Relaxed surfaces of SSrSc2Sb2Hf2 (I4/mmm)

Miller indices refer to the conventional cell with roughly a = 4.2 Å, c = 21.5 Å. A slab's termination, or an adsorbate's site, needn't be the most stable one. Unless it was free, the lattice is the bulk crystal's, which may come from another functional.

A (001) slab with SSr beyond the crystal's formula (Hf2S2Sb2Sc2Sr2), relaxed in r2SCAN:
10
Lattice="4.2167 0 0 0 4.2167 0 0 0 26.1152" pbc="T T F"
S 0 0 7.749
Sr 2.108 2.108 7.702
Sc 0 0 10.445
Sb 2.108 2.108 10.907
Hf 2.108 0 13.058
Hf 0 2.108 13.058
Sb 0 0 15.208
Sc 2.108 2.108 15.67
Sr 0 0 18.414
S 2.108 2.108 18.366
